Relaxed surfaces of Ca3Fe2Bi2O9 (Cmc21)

Miller indices refer to the conventional cell with roughly a = 30.1 Å, b = 5.5 Å, c = 5.4 Å. A slab's termination, or an adsorbate's site, needn't be the most stable one. Unless it was free, the lattice is the bulk crystal's, which may come from another functional.

A (100) slab (4 Bi, 6 Ca, 4 Fe and 18 O atoms), relaxed in r2SCAN:
32
Lattice="5.3791 0 0 0 5.4582 0 0 0 27.4717" pbc="T T F"
Bi 0.145 1.238 7.509
Bi 2.835 4.222 7.509
O 2.205 0.765 7.847
O 4.894 4.694 7.847
O 5.097 1.827 9.352
O 2.407 3.631 9.351
Ca 2.785 1.506 10.236
Ca 0.096 3.953 10.236
O 1.404 0.07 11.318
O 4.093 5.388 11.318
Fe 0.001 1.243 11.91
Fe 2.69 4.215 11.911
O 3.984 2.67 11.976
O 1.295 2.788 11.976
O 0.09 0.834 13.736
Ca 2.582 1.548 13.736
Ca 5.272 3.91 13.736
O 2.78 4.624 13.736
O 3.985 2.67 15.496
O 1.295 2.788 15.496
Fe 0.001 1.243 15.561
Fe 2.69 4.215 15.561
O 1.404 0.07 16.153
O 4.094 5.388 16.153
Ca 2.785 1.506 17.236
Ca 0.096 3.952 17.236
O 5.097 1.827 18.12
O 2.407 3.631 18.12
O 2.205 0.764 19.624
O 4.894 4.693 19.625
Bi 0.145 1.236 19.963
Bi 2.835 4.221 19.962
